Relaxed structures from a DFT study of gaseous BiF4; name: bismuth tetrafluoride

They can include metastable forms and fragments. An ion may have rearranged or come apart. Learned potentials proposed many of the starting structures.

The neutral form of BiF4 (1 Bi and 4 F atoms, doublet), relaxed in ωB97X-D3(BJ):
5
pbc="F F F"
Bi -0.004 0.018 -0.009
F -1.677 -0.313 -1.086
F 0.576 -1.723 0.811
F 1.483 0.691 -1.196
F -0.379 1.328 1.48

The cation of BiF4 (1 Bi and 4 F atoms, charge +1, singlet), relaxed in ωB97X-D3(BJ):
5
pbc="F F F"
Bi -0.001 0 -0.001
F -0.176 -1.112 1.547
F -0.9 1.662 0.307
F 1.853 0.334 -0.34
F -0.776 -0.883 -1.512

The anion of BiF4 (1 Bi and 4 F atoms, charge -1, singlet), relaxed in ωB97X-D3(BJ):
5
pbc="F F F"
Bi 0.459 -0.274 -0.13
F -1.402 -0.301 -0.928
F -0.109 -1.847 1.24
F 1.01 1.323 -1.479
F 0.042 1.099 1.297
